Computed properties of Ta3Co7FeAl (P3m1)

This crystal was built from Ta3Mn7FeAl (P3m1; itself a constructed crystal) by replacing Mn by Co.

Our DFT code relaxed the cell in r2SCAN, with our DFT code's soft PAW datasets, plane waves to 500 eV, Gaussian smearing of 0.1 eV. That geometry also served for the hybrid HSE06 (our DFT code). A copy was also relaxed with PBEsol (our DFT code).

Computing times, on virtual CPUs of a shared AMD EPYC server
Method | k-points | One run
r2SCAN (our DFT code) | 8×8×4 | 1.9 min on 2 CPUs
r2SCAN (VASP) | 8×8×4 | not given
PBEsol (our DFT code) | 8×8×4 | 1.9 min on 1 CPU
r2SCAN (our DFT code, second run) | 8×8×4 | 2.2 min on 1 CPU
HSE06 (our DFT code) | 8×8×4 | 3.1 min on 16 CPUs
One run is the wall time to compute the 12-atom cell from scratch, at fixed geometry with those k-points, plus any analysis of its bands, orbitals and charges, which differs between methods.

r2SCAN tends to overstate a metal's moments. HSE06 tends to make a metal's bands too wide and its moments too large, so a GGA is often nearer to measurement. The density of states is a broadened average over interpolated bands, and can be 20% or more from the value at the Fermi level itself. Bulk Ta3Co7FeAl was computed with parallel spins. At its relaxed geometry under PBEsol, one antiparallel start ends within 15 meV per magnetic atom, so the true order is left open. That test may not hold for r2SCAN, which finds much larger moments.

The crystal is trigonal (P3m1). Its primitive cell in POSCAR format:
Ta3Co7FeAl
1.0
4.7914 0 0
-2.3957 4.1495 0
0 0 7.7009
Al Co Fe Ta
1 7 1 3
Direct
0.3333 0.6667 0.8824
0.6667 0.3333 0.4408
0.4951 0.5049 0.1878
0.4951 0.9903 0.1878
0.0097 0.5049 0.1878
0.8374 0.1626 0.6918
0.8374 0.6747 0.6918
0.3253 0.1626 0.6918
0.6667 0.3333 0.9413
0 0 0.0036
0 0 0.3818
0.3333 0.6667 0.5017

Method | Formation energy (eV/atom) | Spin moment per atom (μB) | Volume per atom (Å³) | Density of states within 0.4 eV of E_F (states/eV per atom)
r2SCAN | −0.157 | 1.14 | 12.76 | 1.02
HSE06 | n/a | 1.35 | n/a | 0.43
PBEsol | −0.289 | 0.22 | 12.01 | 1.19

It has no band gap in r2SCAN, and the states at the Fermi level are mainly Co d and Ta d. It has none in HSE06 either. Local-orbital PBEsol in the program CP2K has no result, as it didn't converge within the allowed steps.

At 0 K, the machine-learned potential SevenNet-0 finds no imaginary vibration in a supercell of 48 atoms.